Relaxed crystal structures

CsI (Fm-3m), relaxed in HSE06:
{"group": "Fm-3m", "cell": {"a": 7.819}, "sites": [["Cs", "4a", 0, 0, 0], ["I", "4b", 0.5, 0.5, 0.5]]}

CsI (Pm-3m), relaxed in HSE06:
{"group": "Pm-3m", "cell": {"a": 4.648}, "sites": [["Cs", "1a", 0, 0, 0], ["I", "1b", 0.5, 0.5, 0.5]]}

CsI (Pm-3m), relaxed in r2SCAN:
{"group": "Pm-3m", "cell": {"a": 4.611}, "sites": [["Cs", "1a", 0, 0, 0], ["I", "1b", 0.5, 0.5, 0.5]]}

CsI (Cmcm), relaxed in HSE06:
{"group": "Cmcm", "cell": {"a": 4.898, "b": 14.406, "c": 6.147}, "sites": [["Cs", "4c", 0, 0.3851, 0.25], ["I", "4c", 0, 0.117, 0.25]]}

CsI (P-6m2), relaxed in HSE06:
{"group": "P-6m2", "cell": {"a": 5.314, "c": 4.848}, "sites": [["Cs", "1a", 0, 0, 0], ["I", "1d", "1/3", "2/3", 0.5]]}
